Relaxed structures: Fm-3m SrO(100) on Amm2 BaTiO3(100)

5 cells of SrO(100) on 4 of BaTiO3(100), with [031] along [011]; the film is strained by −1.3% and −1.5% in the plane and +1.0% along its normal. The learned potential PET-MAD placed the film on the substrate, for up to three pairs of terminations. DFT then relaxed up to 6 Å on each side of the interface, with the rest of the substrate held and the rest of the film rigid, and the same atoms of each slab alone.

The interface (20 Ba, 95 O, 35 Sr and 20 Ti atoms), relaxed in r2SCAN+rVV10:
170
Lattice="8.0268 0 0 0.0211 8.0268 0 0 0 50.4" pbc="T T F"
O 2.067 2.065 7.159
O 6.081 2.065 7.159
Ba 0.015 4.011 7.206
Ba 4.028 4.011 7.206
O 2.078 6.078 7.159
O 6.091 6.078 7.159
Ba 0.026 8.024 7.206
Ba 4.039 8.024 7.206
O 2.048 0.068 9.066
O 6.061 0.068 9.066
O 0.071 2.046 9.066
Ti 1.984 1.973 9.051
O 4.084 2.046 9.066
Ti 5.997 1.973 9.051
O 2.058 4.082 9.066
O 6.072 4.082 9.066
Ti 1.995 5.986 9.051
Ti 6.008 5.986 9.051
O 0.081 6.06 9.066
O 4.095 6.06 9.066
Ba 0.006 0.003 11.102
Ba 4.019 0.003 11.102
O 2.067 2.062 11.094
O 6.08 2.062 11.094
Ba 0.017 4.017 11.102
Ba 4.03 4.017 11.102
O 2.077 6.075 11.094
O 6.09 6.075 11.094
O 2.055 0.081 13.064
O 6.069 0.081 13.064
Ti 1.97 1.965 13.064
Ti 5.984 1.965 13.064
O 0.087 2.055 13.064
O 4.1 2.055 13.064
O 2.066 4.095 13.064
O 6.08 4.095 13.064
Ti 1.981 5.979 13.064
Ti 5.994 5.979 13.064
O 0.097 6.069 13.064
O 4.111 6.069 13.064
Ba 0.005 0.005 15.05
Ba 4.019 0.005 15.05
O 2.067 2.062 15.05
O 6.08 2.062 15.05
Ba 0.016 4.019 15.05
Ba 4.029 4.019 15.05
O 2.078 6.075 15.05
O 6.091 6.075 15.05
O 2.055 0.081 17.036
O 6.069 0.081 17.036
Ti 1.97 1.965 17.036
Ti 5.984 1.965 17.036
O 0.087 2.055 17.036
O 4.1 2.055 17.036
O 2.066 4.095 17.036
O 6.08 4.095 17.036
Ti 1.981 5.979 17.036
Ti 5.994 5.979 17.036
O 0.097 6.069 17.036
O 4.111 6.069 17.036
Ba 0.005 0.005 19.021
Ba 4.019 0.005 19.021
O 2.067 2.062 19.021
O 6.08 2.062 19.021
Ba 0.016 4.019 19.021
Ba 4.029 4.019 19.021
O 2.078 6.075 19.021
O 6.091 6.075 19.021
O 2.075 0.092 21.026
O 6.064 0.059 20.998
Ti 1.997 1.951 21.041
O 0.122 2.053 21.016
O 4.101 2.057 21.01
O 2.082 4.132 21.028
O 6.07 4.11 21.004
Ti 1.971 5.979 20.957
Ti 5.947 5.976 20.951
O 0.116 6.079 21.011
O 4.101 6.077 21.006
Ti 5.968 1.942 21.057
Ba 0.003 0.073 23.005
O 6.098 1.998 22.958
O 2.135 2.093 23.029
Ba 0.011 3.97 22.968
O 6.036 6.057 22.954
O 2.047 6.157 23.011
Ba 4.019 0.076 23.135
Ba 4.04 3.948 23.109
Ti 5.95 5.903 24.756
Ti 1.826 6.092 24.81
O 0.159 2.148 24.935
O 6.186 4.106 24.96
O 2.046 4.296 25.049
O 8.032 6.076 24.962
O 6.165 7.967 25.029
Ti 1.979 2.068 25.138
O 4.13 6.078 25.074
O 2.01 0.141 25.169
Ti 6.139 1.778 25.187
O 4.288 2.052 25.174
Sr 7.862 4.025 26.9
O 6.56 1.724 27.016
O 2.05 2.517 26.967
Sr 3.329 5.493 27.479
Sr 6.235 7.215 27.645
Sr 1.497 0.302 27.674
Sr 4.386 2.284 27.699
O 5.609 4.868 27.812
O 0.914 6.062 27.757
O 3.893 7.852 27.955
O 1.417 0.642 30.214
Sr 5.558 4.657 30.216
Sr 0.69 6.144 30.201
O 6.352 7.136 30.215
Sr 7.071 1.481 30.327
O 4.648 2.244 30.251
Sr 2.237 3.034 30.348
O 3.116 5.357 30.257
Sr 3.886 7.809 30.321
O 7.929 3.779 30.399
Sr 1.469 0.622 32.864
O 7.09 1.424 32.864
Sr 4.684 2.227 32.864
O 2.279 3.03 32.864
Sr 7.899 3.832 32.864
O 5.494 4.635 32.864
Sr 3.088 5.438 32.864
O 0.682 6.24 32.864
Sr 6.303 7.043 32.864
O 3.897 7.846 32.864
O 1.469 0.622 35.463
Sr 7.09 1.424 35.463
O 4.684 2.227 35.463
Sr 2.279 3.03 35.463
O 7.899 3.832 35.463
Sr 5.494 4.635 35.463
O 3.088 5.438 35.463
Sr 0.682 6.24 35.463
O 6.303 7.043 35.463
Sr 3.897 7.846 35.463
Sr 1.469 0.622 38.063
O 7.09 1.424 38.063
Sr 4.684 2.227 38.063
O 2.279 3.03 38.063
Sr 7.899 3.832 38.063
O 5.494 4.635 38.063
Sr 3.088 5.438 38.063
O 0.682 6.24 38.063
Sr 6.303 7.043 38.063
O 3.897 7.846 38.063
O 1.468 0.621 40.658
Sr 7.09 1.424 40.661
O 4.683 2.227 40.658
Sr 2.278 3.029 40.661
O 7.898 3.832 40.658
Sr 5.493 4.635 40.661
O 3.086 5.437 40.658
Sr 0.681 6.24 40.661
O 6.301 7.043 40.658
Sr 3.896 7.846 40.661
Sr 1.468 0.619 43.235
O 7.089 1.419 43.158
Sr 4.684 2.224 43.235
O 2.277 3.024 43.158
Sr 7.898 3.83 43.235
O 5.492 4.63 43.158
Sr 3.087 5.435 43.235
O 0.68 6.235 43.158
Sr 6.301 7.04 43.235
O 3.895 7.84 43.158

The strained slab of Fm-3m SrO(100) alone (35 O and 35 Sr atoms), relaxed in r2SCAN+rVV10:
70
Lattice="8.0268 0 0 0.0211 8.0268 0 0 0 28.8" pbc="T T F"
Sr 1.458 0.622 6.646
Sr 4.673 2.227 6.646
Sr 7.888 3.832 6.646
Sr 3.076 5.438 6.646
Sr 6.291 7.043 6.646
O 7.079 1.424 6.708
O 2.267 3.029 6.708
O 5.482 4.634 6.708
O 0.67 6.24 6.708
O 3.885 7.845 6.708
O 1.458 0.622 9.187
Sr 7.079 1.425 9.213
O 4.673 2.228 9.187
Sr 2.267 3.03 9.213
O 7.888 3.833 9.187
Sr 5.482 4.636 9.213
O 3.076 5.438 9.187
Sr 0.67 6.241 9.213
O 6.291 7.044 9.187
Sr 3.885 7.846 9.213
Sr 1.459 0.623 11.801
O 7.08 1.426 11.801
Sr 4.674 2.229 11.801
O 2.268 3.031 11.801
Sr 7.888 3.834 11.801
O 5.483 4.637 11.801
Sr 3.077 5.439 11.801
O 0.671 6.242 11.801
Sr 6.292 7.045 11.801
O 3.886 7.847 11.801
O 1.459 0.623 14.4
Sr 7.08 1.426 14.4
O 4.674 2.229 14.4
Sr 2.268 3.031 14.4
O 7.888 3.834 14.4
Sr 5.483 4.637 14.4
O 3.077 5.439 14.4
Sr 0.671 6.242 14.4
O 6.292 7.045 14.4
Sr 3.886 7.847 14.4
Sr 1.459 0.623 17
O 7.08 1.426 17
Sr 4.674 2.229 17
O 2.268 3.031 17
Sr 7.888 3.834 17
O 5.483 4.637 17
Sr 3.077 5.439 17
O 0.671 6.242 17
Sr 6.292 7.045 17
O 3.886 7.847 17
O 1.457 0.623 19.594
Sr 7.079 1.426 19.598
O 4.672 2.228 19.594
Sr 2.267 3.031 19.598
O 7.887 3.834 19.594
Sr 5.482 4.637 19.598
O 3.075 5.439 19.594
Sr 0.67 6.242 19.598
O 6.29 7.045 19.594
Sr 3.885 7.847 19.598
O 7.078 1.421 22.095
O 2.266 3.026 22.095
O 5.481 4.631 22.095
O 0.669 6.237 22.095
O 3.884 7.842 22.095
Sr 1.458 0.621 22.172
Sr 4.673 2.226 22.172
Sr 7.888 3.831 22.172
Sr 3.076 5.437 22.172
Sr 6.291 7.042 22.172

The interface (20 Ba, 95 O, 35 Sr and 20 Ti atoms), relaxed in r2SCAN+rVV10:
170
Lattice="8.0268 0 0 0.0211 8.0268 0 0 0 50.4" pbc="T T F"
O 2.101 0.146 7.021
O 6.114 0.146 7.021
O 0.157 2.097 7.02
O 4.17 2.097 7.02
O 2.112 4.159 7.021
O 6.125 4.159 7.021
O 0.167 6.111 7.02
O 4.181 6.111 7.02
Ti 1.956 1.95 7.141
Ti 5.97 1.95 7.141
Ti 1.967 5.963 7.141
Ti 5.98 5.963 7.141
Ba 0.008 0.006 8.938
Ba 4.022 0.006 8.938
Ba 0.019 4.019 8.938
Ba 4.032 4.019 8.938
O 2.075 2.068 9.02
O 6.088 2.068 9.02
O 2.085 6.081 9.02
O 6.099 6.081 9.02
O 2.066 0.1 11.007
O 6.08 0.1 11.007
Ti 1.951 1.947 11.023
Ti 5.965 1.947 11.023
O 0.108 2.064 11.007
O 4.121 2.064 11.007
O 2.077 4.114 11.007
O 6.09 4.114 11.007
Ti 1.962 5.961 11.023
Ti 5.975 5.961 11.023
O 0.118 6.078 11.007
O 4.132 6.078 11.007
Ba 0.005 0.005 12.988
Ba 4.019 0.005 12.988
O 2.067 2.062 12.988
O 6.08 2.062 12.988
Ba 0.016 4.019 12.988
Ba 4.029 4.019 12.988
O 2.078 6.075 12.988
O 6.091 6.075 12.988
O 2.055 0.081 14.973
O 6.069 0.081 14.973
Ti 1.97 1.965 14.973
Ti 5.984 1.965 14.973
O 0.087 2.055 14.973
O 4.1 2.055 14.973
O 2.066 4.095 14.973
O 6.08 4.095 14.973
Ti 1.981 5.979 14.973
Ti 5.994 5.979 14.973
O 0.097 6.069 14.973
O 4.111 6.069 14.973
Ba 0.005 0.005 16.959
Ba 4.019 0.005 16.959
O 2.067 2.062 16.959
O 6.08 2.062 16.959
Ba 0.016 4.019 16.959
Ba 4.029 4.019 16.959
O 2.078 6.075 16.959
O 6.091 6.075 16.959
O 2.055 0.081 18.945
O 6.069 0.081 18.945
Ti 1.97 1.965 18.945
Ti 5.984 1.965 18.945
O 0.087 2.055 18.945
O 4.1 2.055 18.945
O 2.066 4.095 18.945
O 6.08 4.095 18.945
Ti 1.981 5.979 18.945
Ti 5.994 5.979 18.945
O 0.097 6.069 18.945
O 4.111 6.069 18.945
Ba 0.001 0.017 20.908
Ba 4.03 0.013 20.907
O 2.071 2.057 20.921
O 6.088 2.062 20.902
Ba 0.011 4.015 20.907
Ba 4.04 4.013 20.907
O 2.067 6.073 20.943
O 6.084 6.078 20.917
O 6.064 0.06 22.936
O 0.095 2.047 22.935
O 4.088 2.037 22.923
O 2.058 4.089 22.937
O 6.064 4.091 22.919
Ti 2.006 5.989 22.932
O 0.077 6.058 22.947
O 4.067 6.065 22.945
O 2.042 0.054 22.959
Ti 1.994 1.98 22.956
Ti 5.995 1.984 22.969
Ti 6.014 5.995 22.955
Ba 3.923 0.048 24.803
O 6.109 2.09 24.818
Ba 0.111 3.956 24.808
Ba 4.086 4.114 24.813
Ba 7.997 7.937 24.796
O 2.12 2.082 24.855
O 2.041 6.045 24.928
O 6.051 6.072 24.851
Sr 1.877 5.884 27.599
Sr 3.398 2.562 27.849
O 0.966 3.492 27.849
O 4.236 4.969 27.821
O 2.713 0.196 27.865
Sr 6.604 4.24 27.901
O 7.542 6.726 27.894
Sr 5.16 7.409 27.915
Sr 0.235 1.104 27.958
O 5.835 1.805 28.039
Sr 2.652 0.194 30.411
O 0.254 1.051 30.41
O 3.419 2.622 30.39
Sr 1.047 3.483 30.411
O 6.649 4.256 30.392
Sr 4.223 5.03 30.402
O 1.865 5.849 30.448
Sr 7.517 6.644 30.42
O 5.087 7.417 30.402
Sr 5.838 1.831 30.462
O 2.642 0.226 33.011
Sr 0.236 1.029 33.011
O 5.857 1.831 33.011
Sr 3.451 2.634 33.011
O 1.045 3.437 33.011
Sr 6.666 4.239 33.011
O 4.26 5.042 33.011
Sr 1.854 5.845 33.011
O 7.475 6.647 33.011
Sr 5.069 7.45 33.011
Sr 2.642 0.226 35.61
O 0.236 1.029 35.61
Sr 5.857 1.831 35.61
O 3.451 2.634 35.61
Sr 1.045 3.437 35.61
O 6.666 4.239 35.61
Sr 4.26 5.042 35.61
O 1.854 5.845 35.61
Sr 7.475 6.647 35.61
O 5.069 7.45 35.61
O 2.642 0.226 38.21
Sr 0.236 1.029 38.21
O 5.857 1.831 38.21
Sr 3.451 2.634 38.21
O 1.045 3.437 38.21
Sr 6.666 4.239 38.21
O 4.26 5.042 38.21
Sr 1.854 5.845 38.21
O 7.475 6.647 38.21
Sr 5.069 7.45 38.21
Sr 2.641 0.226 40.809
O 0.234 1.028 40.805
Sr 5.856 1.831 40.809
O 3.449 2.634 40.805
Sr 1.044 3.437 40.809
O 6.664 4.239 40.805
Sr 4.259 5.042 40.809
O 1.852 5.844 40.805
Sr 7.474 6.647 40.809
O 5.067 7.45 40.805
O 2.64 0.221 43.305
O 5.856 1.826 43.305
O 1.044 3.431 43.305
O 4.259 5.037 43.305
O 7.473 6.642 43.305
Sr 0.235 1.026 43.382
Sr 3.45 2.631 43.382
Sr 6.665 4.237 43.382
Sr 1.853 5.842 43.382
Sr 5.068 7.447 43.382
